Relaxed structures: I-42d AgInTe2(110) on Pnma Ca3SiO(001)

2 cells of AgInTe2(110) on 2 of Ca3SiO(001), with [1-10] along [010]; the film is strained by +4.5% and +2.0% in the plane and −3.2% along its normal. The learned potential PET-MAD placed the film on the substrate, for up to three pairs of terminations. DFT then relaxed up to 6 Å on each side of the interface, with the rest of the substrate held and the rest of the film rigid, and the same atoms of each slab alone.

The interface (20 Ag, 84 Ca, 20 In, 28 O, 28 Si and 40 Te atoms), relaxed in r2SCAN+rVV10:
220
Lattice="0 9.3745 0 -13.2642 0 0 0 0 57.6" pbc="T T F"
Ca -12.112 0.004 6.708
Ca -5.48 0.004 6.708
Ca -12.113 4.689 6.707
Ca -5.481 4.689 6.707
Ca -9.797 7.03 7.777
Ca -3.165 7.03 7.777
O -10.136 4.707 7.904
O -3.504 4.707 7.904
O -10.135 9.352 7.904
O -3.503 9.352 7.904
Ca -9.884 2.344 7.957
Ca -3.252 2.344 7.957
Si -13.168 2.345 8.078
Si -6.536 2.345 8.078
Si -13.138 7.03 8.143
Si -6.506 7.03 8.143
Ca -8.15 4.732 9.363
Ca -1.518 4.732 9.363
Ca -8.152 9.329 9.364
Ca -1.52 9.329 9.364
Ca -11.434 4.803 9.794
Ca -4.802 4.803 9.794
Ca -11.434 9.254 9.795
Ca -4.802 9.254 9.795
Ca -6.633 2.343 11.094
Ca -0.001 2.343 11.094
Si -9.931 2.347 11.248
Si -3.299 2.347 11.248
O -13.261 0.012 11.267
O -6.629 0.012 11.267
O -13.261 4.675 11.267
O -6.628 4.675 11.267
Si -9.877 7.031 11.251
Si -3.245 7.031 11.251
Ca -6.702 7.031 11.398
Ca -0.07 7.031 11.398
Ca -11.651 0.155 12.941
Ca -8.335 0.155 12.853
Ca -5.019 0.155 12.941
Ca -1.702 0.155 12.853
Ca -11.651 4.532 12.941
Ca -8.335 4.532 12.853
Ca -5.019 4.532 12.941
Ca -1.702 4.532 12.853
Ca -9.951 7.031 14.342
Ca -3.319 7.031 14.342
O -9.948 0 14.56
O -3.316 0 14.56
Si -6.649 2.344 14.557
Si -0.016 2.344 14.557
O -9.948 4.687 14.56
O -3.316 4.687 14.56
Si -13.248 7.031 14.563
Si -6.616 7.031 14.563
Ca -9.945 2.344 14.777
Ca -3.313 2.344 14.777
Ca -8.246 4.842 16.179
Ca -1.614 4.842 16.179
Ca -8.246 9.219 16.179
Ca -1.614 9.219 16.179
Ca -11.562 4.842 16.267
Ca -4.93 4.842 16.267
Ca -11.562 9.219 16.267
Ca -4.93 9.219 16.267
Ca -13.261 2.344 17.668
Ca -6.629 2.344 17.668
O -6.632 0 17.886
O 0 0 17.886
Si -9.965 2.344 17.889
Si -3.333 2.344 17.889
O -6.632 4.687 17.886
O 0 4.687 17.886
Si -9.932 7.031 17.883
Si -3.3 7.031 17.883
Ca -6.635 7.031 18.104
Ca -0.003 7.031 18.104
Ca -8.335 0.155 19.505
Ca -1.702 0.155 19.505
Ca -8.335 4.532 19.505
Ca -1.702 4.532 19.505
Ca -11.651 0.155 19.593
Ca -5.019 0.155 19.593
Ca -11.651 4.532 19.593
Ca -5.019 4.532 19.593
Ca -9.951 7.031 20.994
Ca -3.319 7.031 20.994
O -9.948 0 21.212
O -3.316 0 21.212
Si -6.649 2.344 21.209
Si -0.016 2.344 21.209
O -9.948 4.687 21.212
O -3.316 4.687 21.212
Si -13.248 7.031 21.215
Si -6.616 7.031 21.215
Ca -9.945 2.344 21.43
Ca -3.313 2.344 21.43
Ca -8.246 4.842 22.831
Ca -1.614 4.842 22.831
Ca -8.246 9.219 22.831
Ca -1.614 9.219 22.831
Ca -11.562 4.842 22.919
Ca -4.93 4.842 22.919
Ca -11.562 9.219 22.919
Ca -4.93 9.219 22.919
Ca -13.173 2.343 24.311
Ca -6.642 2.347 24.391
O -0.011 0.007 24.528
Si -10.024 2.344 24.526
Si -3.393 2.338 24.495
O -6.638 4.712 24.529
O -0.013 4.685 24.526
Si -9.962 7.029 24.508
Si -3.336 7.031 24.495
O -6.64 9.355 24.527
Ca -6.564 7.032 24.644
Ca -0.048 7.034 24.701
Ca -1.846 0.181 26.036
Ca -1.864 4.499 26.002
Ca -8.486 4.687 26.028
Ca -8.498 9.37 26.002
Ca -11.783 0.012 26.41
Ca -5.151 0.131 26.409
Ca -5.149 4.56 26.414
Ca -11.787 4.67 26.403
Ca -3.405 7.04 27.607
O -3.269 0.019 27.693
Si -6.924 2.372 27.694
O -9.903 4.688 27.692
O -3.258 4.668 27.683
Si -0.258 7.074 27.693
O -9.893 9.355 27.689
Ca -10.065 2.347 27.811
Si -0.273 2.354 27.814
Si -6.877 7.037 27.77
Ca -10.268 7.006 28.072
Ca -3.64 2.324 28.239
Ca -8.147 0.055 29.243
Ca -1.526 4.815 29.233
Ca -8.164 4.666 29.339
Ca -1.548 9.3 29.339
Ag -6.185 2.34 30.148
Ag -12.727 7.044 30.122
In -5.713 7.25 30.127
In -12.431 2.576 30.194
Te -10.954 0.093 30.78
Te -4.324 4.738 30.79
Te -4.316 0.242 30.882
Te -10.936 4.909 30.868
Te -0.826 2.49 32.648
Te -7.436 7.192 32.592
Te -7.555 2.5 32.704
Te -0.901 7.173 32.682
In -9.121 0.1 32.908
Ag -2.382 0.177 32.914
In -2.486 4.789 32.915
Ag -9.015 4.906 32.914
Te -4.262 0.144 35
Ag -12.464 2.492 35.023
In -5.864 2.498 35.031
Te -10.894 4.831 35
In -12.496 7.185 35.031
Ag -5.832 7.179 35.023
Te -10.885 0.162 35.063
Te -4.253 4.849 35.063
Te -0.935 2.505 37.219
Te -7.567 7.193 37.219
Ag -9.147 0.146 37.258
In -2.548 0.156 37.251
Te -7.58 2.488 37.281
In -9.18 4.843 37.251
Ag -2.515 4.833 37.258
Te -0.948 7.175 37.281
Te -10.894 0.144 39.446
Te -4.262 4.831 39.446
Te -4.253 0.162 39.509
In -12.496 2.498 39.477
Ag -5.832 2.492 39.469
Te -10.885 4.849 39.509
Ag -12.464 7.179 39.469
In -5.864 7.185 39.477
Ag -2.515 0.146 41.704
In -9.18 0.156 41.697
Te -7.567 2.505 41.665
Te -0.948 2.488 41.727
Ag -9.147 4.833 41.704
In -2.548 4.843 41.697
Te -7.58 7.175 41.727
Te -0.935 7.193 41.665
Te -4.262 0.144 43.892
Ag -12.464 2.492 43.915
In -5.864 2.498 43.923
Te -10.894 4.831 43.892
In -12.496 7.185 43.923
Ag -5.832 7.179 43.915
Te -10.885 0.162 43.955
Te -4.253 4.849 43.955
Ag -9.147 0.146 46.15
In -2.548 0.156 46.143
Te -0.935 2.505 46.111
In -9.18 4.843 46.143
Ag -2.515 4.833 46.15
Te -7.567 7.193 46.111
Te -7.58 2.488 46.173
Te -0.948 7.175 46.173
Te -10.973 0.038 48.324
In -12.431 2.469 48.336
Te -4.341 4.725 48.324
In -5.799 7.156 48.336
Te -4.307 0.195 48.362
Te -10.939 4.883 48.362
Ag -6.122 2.435 48.583
Ag -12.754 7.122 48.583
In -8.657 0.27 49.854
Ag -8.637 4.651 49.86
In -2.025 4.957 49.854
Ag -2.005 9.338 49.86
Te -0.878 2.498 50.56
Te -7.51 7.185 50.56
Te -7.499 2.436 50.982
Te -0.867 7.123 50.982

The strained slab of I-42d AgInTe2(110) alone (20 Ag, 20 In and 40 Te atoms), relaxed in r2SCAN+rVV10:
80
Lattice="0 9.3745 0 -13.2642 0 0 0 0 34.56" pbc="T T F"
Te -4.263 0.118 6.936
Te -10.896 4.802 6.936
Te -10.926 0.157 7.311
Te -4.295 4.844 7.311
Ag -5.405 2.341 7.994
In -12.085 2.619 8.001
Ag -12.032 7.028 7.994
In -5.45 7.308 7.999
Ag -2.864 0.137 9.307
Ag -9.498 4.835 9.306
In -9.208 0.172 9.528
Te -7.701 2.579 9.505
In -2.578 4.856 9.528
Te -1.067 7.261 9.504
Te -1.113 2.419 9.559
Te -7.743 7.11 9.557
Te -4.347 0.196 11.7
Ag -12.549 2.545 11.723
In -5.949 2.551 11.73
Te -10.979 4.884 11.7
In -12.581 7.238 11.73
Ag -5.917 7.232 11.723
Te -10.97 0.214 11.763
Te -4.338 4.901 11.763
Te -1.02 2.558 13.919
Te -7.652 7.245 13.919
Ag -9.233 0.199 13.957
In -2.633 0.208 13.95
Te -7.666 2.54 13.98
In -9.265 4.896 13.95
Ag -2.601 4.886 13.957
Te -1.033 7.228 13.98
Te -10.979 0.196 16.146
Te -4.347 4.884 16.146
Te -4.338 0.214 16.209
Ag -5.917 2.545 16.169
In -12.581 2.551 16.176
Te -10.97 4.901 16.209
Ag -12.549 7.232 16.169
In -5.949 7.238 16.176
In -9.265 0.208 18.396
Ag -2.601 0.199 18.404
Te -1.033 2.54 18.426
Te -7.652 2.558 18.365
Ag -9.233 4.886 18.404
In -2.633 4.896 18.396
Te -7.666 7.228 18.426
Te -1.02 7.245 18.365
Te -4.347 0.196 20.592
Ag -12.549 2.545 20.615
In -5.949 2.551 20.622
Te -10.979 4.884 20.592
In -12.581 7.238 20.622
Ag -5.917 7.232 20.615
Te -10.97 0.214 20.655
Te -4.338 4.901 20.655
Ag -9.233 0.199 22.85
In -2.633 0.208 22.842
Te -1.02 2.558 22.811
In -9.265 4.896 22.842
Ag -2.601 4.886 22.85
Te -7.652 7.245 22.811
Te -7.666 2.54 22.872
Te -1.033 7.228 22.872
Te -11.059 0.09 25.023
In -12.517 2.522 25.036
Te -4.427 4.778 25.023
In -5.885 7.209 25.036
Te -4.392 0.248 25.062
Te -11.024 4.935 25.062
Ag -6.207 2.487 25.283
Ag -12.84 7.175 25.283
Ag -2.09 0.016 26.56
In -8.742 0.323 26.553
Ag -8.722 4.703 26.56
In -2.11 5.01 26.553
Te -0.964 2.551 27.26
Te -7.596 7.238 27.26
Te -7.584 2.489 27.682
Te -0.952 7.176 27.682

The interface (20 Ag, 84 Ca, 20 In, 28 O, 28 Si and 40 Te atoms), relaxed in r2SCAN+rVV10:
220
Lattice="0 9.3745 0 -13.2642 0 0 0 0 57.6" pbc="T T F"
Ca -7.755 0.002 6.743
Ca -1.123 0.002 6.743
Ca -7.757 4.69 6.742
Ca -1.125 4.69 6.742
Ca -10.113 7.032 7.789
Ca -3.481 7.032 7.789
O -9.752 4.712 7.933
O -3.12 4.712 7.933
O -9.752 9.352 7.934
O -3.12 9.352 7.934
Ca -10.007 2.344 7.982
Ca -3.375 2.344 7.982
Si -6.715 2.344 8.126
Si -0.083 2.344 8.126
Si -6.728 7.031 8.183
Si -0.096 7.031 8.183
Ca -11.705 4.731 9.455
Ca -5.072 4.731 9.455
Ca -11.703 9.33 9.457
Ca -5.071 9.33 9.457
Ca -8.428 4.816 9.797
Ca -1.796 4.816 9.797
Ca -8.428 9.242 9.797
Ca -1.796 9.242 9.797
Ca -13.252 2.344 11.14
Ca -6.62 2.344 11.14
O -6.646 0.011 11.319
O -0.014 0.011 11.319
Si -9.993 2.345 11.293
Si -3.361 2.345 11.293
O -6.647 4.675 11.32
O -0.015 4.675 11.32
Si -10.005 7.034 11.302
Si -3.373 7.034 11.302
Ca -13.184 7.031 11.451
Ca -6.552 7.031 11.451
Ca -8.335 0.155 12.903
Ca -1.702 0.155 12.903
Ca -8.335 4.532 12.903
Ca -1.702 4.532 12.903
Ca -11.651 0.155 12.991
Ca -5.019 0.155 12.991
Ca -11.651 4.532 12.991
Ca -5.019 4.532 12.991
Ca -9.951 7.031 14.393
Ca -3.319 7.031 14.393
O -9.948 0 14.61
O -3.316 0 14.61
Si -6.649 2.344 14.608
Si -0.016 2.344 14.608
O -9.948 4.687 14.61
O -3.316 4.687 14.61
Si -13.248 7.031 14.613
Si -6.616 7.031 14.613
Ca -9.945 2.344 14.828
Ca -3.313 2.344 14.828
Ca -8.246 4.842 16.23
Ca -1.614 4.842 16.23
Ca -8.246 9.219 16.23
Ca -1.614 9.219 16.23
Ca -11.562 4.842 16.317
Ca -4.93 4.842 16.317
Ca -11.562 9.219 16.317
Ca -4.93 9.219 16.317
Ca -13.261 2.344 17.719
Ca -6.629 2.344 17.719
O -6.632 0 17.936
O 0 0 17.936
Si -9.965 2.344 17.939
Si -3.333 2.344 17.939
O -6.632 4.687 17.936
O 0 4.687 17.936
Si -9.932 7.031 17.934
Si -3.3 7.031 17.934
Ca -6.635 7.031 18.154
Ca -0.003 7.031 18.154
Ca -11.651 0.155 19.643
Ca -8.335 0.155 19.555
Ca -5.019 0.155 19.643
Ca -1.702 0.155 19.555
Ca -11.651 4.532 19.643
Ca -8.335 4.532 19.555
Ca -5.019 4.532 19.643
Ca -1.702 4.532 19.555
Ca -9.951 7.031 21.045
Ca -3.319 7.031 21.045
O -9.948 0 21.262
O -3.316 0 21.262
Si -6.649 2.344 21.259
Si -0.016 2.344 21.259
O -9.948 4.687 21.262
O -3.316 4.687 21.262
Si -13.248 7.031 21.265
Si -6.616 7.031 21.265
Ca -9.945 2.344 21.48
Ca -3.313 2.344 21.48
Ca -8.246 4.842 22.882
Ca -1.614 4.842 22.882
Ca -8.246 9.219 22.882
Ca -1.614 9.219 22.882
Ca -11.562 4.842 22.969
Ca -4.93 4.842 22.969
Ca -11.562 9.219 22.969
Ca -4.93 9.219 22.969
Ca -0.036 2.338 24.405
Ca -6.621 2.355 24.404
O -6.624 4.694 24.525
O -13.26 0 24.553
Si -9.938 2.344 24.581
Si -3.299 2.322 24.587
O -13.258 4.693 24.621
Si -9.927 7.015 24.575
Si -3.282 7.033 24.565
O -6.629 9.365 24.597
Ca -6.637 7.014 24.698
Ca 0 7.036 24.737
Ca -8.338 4.595 26.129
Ca -4.943 0.049 26.202
Ca -1.714 0.011 26.154
Ca -11.555 4.57 26.215
Ca -11.569 0.093 26.288
Ca -4.922 4.609 26.284
Ca -8.222 0.104 26.376
Ca -1.568 4.602 26.45
Si -6.474 6.96 27.717
O -9.943 0.015 27.819
Si -6.541 2.46 27.806
O -10.043 4.688 27.806
Ca -9.687 7.038 27.791
Ca -3.208 6.988 27.834
Si -13.134 7.193 27.819
O -3.423 9.321 27.792
Si -13.167 2.219 27.899
Ca -3.18 2.264 27.908
O -3.304 4.622 27.87
Ca -9.739 2.358 27.973
In -7.17 4.798 29.068
In -0.931 9.302 29.238
Ca -11.497 4.893 29.625
Ca -5.092 9.27 29.58
Ca -11.109 9.253 29.787
Ca -4.145 4.522 29.988
Ag -0.656 3.125 30.118
Te -9.418 6.827 30.835
Te -3.023 1.819 30.925
Te -2.862 7.134 30.874
Te -9.499 2.414 30.972
Ag -8.313 9.292 31.253
Te -6.564 4.687 32.312
Te -13.149 9.159 32.41
Te -13.054 4.446 32.569
Ag -11.514 6.919 32.687
In -4.846 6.829 32.813
Te -6.127 0.018 32.879
In -11.542 2.026 32.857
Ag -4.877 2.667 32.885
Te -3.05 2.177 34.91
Ag -8.112 4.525 34.933
In -1.447 4.531 34.941
Te -9.682 6.864 34.91
In -8.079 9.218 34.941
Ag -1.48 9.212 34.933
Te -9.691 2.194 34.973
Te -3.059 6.881 34.973
Te -6.377 4.538 37.129
Te -13.009 9.225 37.129
Ag -11.428 2.179 37.168
In -4.763 2.189 37.161
Te -12.995 4.521 37.191
In -11.396 6.876 37.161
Ag -4.796 6.866 37.168
Te -6.363 9.208 37.191
Te -9.682 2.177 39.356
Te -3.059 2.194 39.419
In -8.079 4.531 39.387
Ag -1.48 4.525 39.379
Te -9.691 6.881 39.419
Te -3.05 6.864 39.356
Ag -8.112 9.212 39.379
In -1.447 9.218 39.387
In -11.396 2.189 41.607
Ag -4.796 2.179 41.614
Te -13.009 4.538 41.575
Te -6.363 4.521 41.637
Ag -11.428 6.866 41.614
In -4.763 6.876 41.607
Te -12.995 9.208 41.637
Te -6.377 9.225 41.575
Te -3.05 2.177 43.802
Ag -8.112 4.525 43.825
In -1.447 4.531 43.833
Te -9.682 6.864 43.802
In -8.079 9.218 43.833
Ag -1.48 9.212 43.825
Te -9.691 2.194 43.865
Te -3.059 6.881 43.865
Te -6.377 4.538 46.021
Te -13.009 9.225 46.021
Ag -11.428 2.179 46.06
In -4.763 2.189 46.053
Te -12.995 4.521 46.083
In -11.396 6.876 46.053
Ag -4.796 6.866 46.06
Te -6.363 9.208 46.083
Te -9.602 2.071 48.234
In -8.144 4.502 48.246
Te -2.97 6.758 48.234
In -1.512 9.189 48.246
Te -3.004 2.228 48.272
Te -9.636 6.915 48.272
Ag -1.189 4.468 48.493
Ag -7.821 9.155 48.493
Ag -5.306 1.996 49.77
In -11.919 2.303 49.764
Ag -11.939 6.684 49.77
In -5.287 6.99 49.764
Te -6.433 4.531 50.47
Te -13.065 9.218 50.47
Te -13.077 4.469 50.892
Te -6.445 9.156 50.892

The interface (20 Ag, 84 Ca, 20 In, 28 O, 28 Si and 40 Te atoms), relaxed in r2SCAN+rVV10:
220
Lattice="0 9.3745 0 -13.2642 0 0 0 0 57.6" pbc="T T F"
Ca -7.613 0.018 6.695
Ca -0.981 0.018 6.695
Ca -12.255 4.676 6.707
Ca -5.623 4.676 6.707
Ca -9.95 7.035 7.772
Ca -3.317 7.035 7.772
Ca -9.952 2.338 7.929
Ca -3.32 2.338 7.929
O -10.255 4.701 7.872
O -3.622 4.701 7.872
O -9.631 9.357 7.863
O -2.999 9.357 7.863
Si -13.254 2.345 8.093
Si -6.622 2.345 8.093
Si -13.25 7.04 8.134
Si -6.618 7.04 8.134
Ca -8.234 4.746 9.391
Ca -1.602 4.746 9.391
Ca -11.623 9.314 9.445
Ca -4.991 9.314 9.445
Ca -8.352 9.264 9.735
Ca -1.72 9.264 9.735
Ca -11.502 4.786 9.775
Ca -4.87 4.786 9.775
Ca -13.258 2.345 11.1
Ca -6.626 2.345 11.1
Si -9.96 2.343 11.241
Si -3.328 2.343 11.241
Si -9.939 7.037 11.245
Si -3.307 7.037 11.245
O -13.255 0.011 11.279
O -6.622 0.011 11.279
O -6.651 4.675 11.276
O -0.018 4.675 11.276
Ca -13.259 7.029 11.414
Ca -6.627 7.029 11.414
Ca -11.651 0.155 12.945
Ca -8.335 0.155 12.858
Ca -5.019 0.155 12.945
Ca -1.702 0.155 12.858
Ca -11.651 4.532 12.945
Ca -8.335 4.532 12.858
Ca -5.019 4.532 12.945
Ca -1.702 4.532 12.858
Ca -9.951 7.031 14.347
Ca -3.319 7.031 14.347
O -9.948 0 14.565
O -3.316 0 14.565
Si -6.649 2.344 14.562
Si -0.016 2.344 14.562
O -9.948 4.687 14.565
O -3.316 4.687 14.565
Si -13.248 7.031 14.568
Si -6.616 7.031 14.568
Ca -9.945 2.344 14.782
Ca -3.313 2.344 14.782
Ca -8.246 4.842 16.184
Ca -1.614 4.842 16.184
Ca -8.246 9.219 16.184
Ca -1.614 9.219 16.184
Ca -11.562 4.842 16.271
Ca -4.93 4.842 16.271
Ca -11.562 9.219 16.271
Ca -4.93 9.219 16.271
Ca -13.261 2.344 17.673
Ca -6.629 2.344 17.673
O -6.632 0 17.891
O 0 0 17.891
Si -9.965 2.344 17.894
Si -3.333 2.344 17.894
O -6.632 4.687 17.891
O 0 4.687 17.891
Si -9.932 7.031 17.888
Si -3.3 7.031 17.888
Ca -6.635 7.031 18.108
Ca -0.003 7.031 18.108
Ca -8.335 0.155 19.51
Ca -1.702 0.155 19.51
Ca -8.335 4.532 19.51
Ca -1.702 4.532 19.51
Ca -11.651 0.155 19.598
Ca -5.019 0.155 19.598
Ca -11.651 4.532 19.598
Ca -5.019 4.532 19.598
Ca -9.951 7.031 20.999
Ca -3.319 7.031 20.999
O -9.948 0 21.217
O -3.316 0 21.217
Si -6.649 2.344 21.214
Si -0.016 2.344 21.214
O -9.948 4.687 21.217
O -3.316 4.687 21.217
Si -13.248 7.031 21.22
Si -6.616 7.031 21.22
Ca -9.945 2.344 21.434
Ca -3.313 2.344 21.434
Ca -8.246 4.842 22.836
Ca -1.614 4.842 22.836
Ca -8.246 9.219 22.836
Ca -1.614 9.219 22.836
Ca -11.562 4.842 22.924
Ca -4.93 4.842 22.924
Ca -11.562 9.219 22.924
Ca -4.93 9.219 22.924
Ca -6.543 2.346 24.312
Ca 0 2.341 24.389
O -6.644 0.005 24.531
Si -3.396 2.341 24.529
Si -10.023 2.35 24.5
O -6.642 4.682 24.532
O -0.007 4.706 24.532
Si -9.967 7.032 24.499
Si -3.329 7.032 24.52
O -0.005 9.353 24.533
Ca -13.203 7.031 24.655
Ca -6.677 7.029 24.706
Ca -1.85 0.017 26.032
Ca -8.493 0.189 26.008
Ca -8.477 4.51 26.041
Ca -1.866 4.668 26.004
Ca -5.152 0.02 26.407
Ca -11.779 0.132 26.419
Ca -11.783 4.559 26.415
Ca -5.15 4.669 26.414
Ca -10.038 7.026 27.609
O -9.888 0.021 27.688
Si -0.291 2.322 27.702
O -9.9 4.674 27.697
O -3.258 4.697 27.692
Si -6.887 7.002 27.695
O -3.268 9.369 27.694
Ca -3.443 2.331 27.847
Si -6.908 2.352 27.823
Si -0.244 7.038 27.773
Ca -3.618 7.052 28.048
Ca -10.264 2.37 28.248
Ca -1.508 4.641 29.246
Ca -8.15 9.256 29.239
Ca -1.524 0.027 29.347
Ca -8.178 4.789 29.344
In -12.347 6.872 30.135
Ag -6.057 7.074 30.113
In -5.821 2.2 30.214
Ag -12.808 2.381 30.155
Te -10.952 0.028 30.795
Te -4.317 4.692 30.784
Te -10.951 4.513 30.887
Te -4.307 9.261 30.868
Te -0.801 7.001 32.597
Te -7.466 2.339 32.663
Te -0.926 2.315 32.714
Te -7.525 7.028 32.682
In -9.117 0.033 32.922
Ag -9.019 4.668 32.916
In -2.487 4.721 32.915
Ag -2.39 9.289 32.915
In -12.496 2.327 35.037
Ag -5.832 2.333 35.03
Te -10.894 4.681 35.007
Ag -12.464 7.02 35.03
In -5.864 7.015 35.037
Te -4.262 9.369 35.007
Te -4.253 4.664 35.069
Te -10.885 9.351 35.069
Te -7.567 2.32 37.226
Te -0.935 7.007 37.226
Te -0.948 2.337 37.287
In -9.18 4.669 37.257
Ag -2.515 4.679 37.264
Te -7.58 7.025 37.287
Ag -9.147 9.366 37.264
In -2.548 9.357 37.257
Ag -12.464 2.333 39.476
In -5.864 2.327 39.483
Te -10.885 4.664 39.515
Te -4.262 4.681 39.453
In -12.496 7.015 39.483
Ag -5.832 7.02 39.476
Te -10.894 9.369 39.453
Te -4.253 9.351 39.515
Te -7.58 2.337 41.733
Te -0.935 2.32 41.672
Ag -9.147 4.679 41.71
In -2.548 4.669 41.703
Te -7.567 7.007 41.672
Te -0.948 7.025 41.733
In -9.18 9.357 41.703
Ag -2.515 9.366 41.71
In -12.496 2.327 43.929
Ag -5.832 2.333 43.922
Te -10.894 4.681 43.899
Ag -12.464 7.02 43.922
In -5.864 7.015 43.929
Te -4.262 9.369 43.899
Te -4.253 4.664 43.961
Te -10.885 9.351 43.961
Te -7.567 2.32 46.118
In -9.18 4.669 46.149
Te -0.935 7.007 46.118
In -2.548 9.357 46.149
Te -0.948 2.337 46.179
Ag -2.515 4.679 46.156
Te -7.58 7.025 46.179
Ag -9.147 9.366 46.156
Te -10.973 0.1 48.33
In -5.799 2.356 48.343
Te -4.341 4.787 48.33
In -12.431 7.043 48.343
Te -10.939 4.63 48.369
Te -4.307 9.317 48.369
Ag -12.754 2.39 48.59
Ag -6.122 7.077 48.59
Ag -2.005 0.174 49.867
In -2.024 4.555 49.86
Ag -8.637 4.862 49.867
In -8.656 9.242 49.86
Te -7.51 2.327 50.566
Te -0.878 7.015 50.566
Te -0.867 2.389 50.989
Te -7.499 7.076 50.989
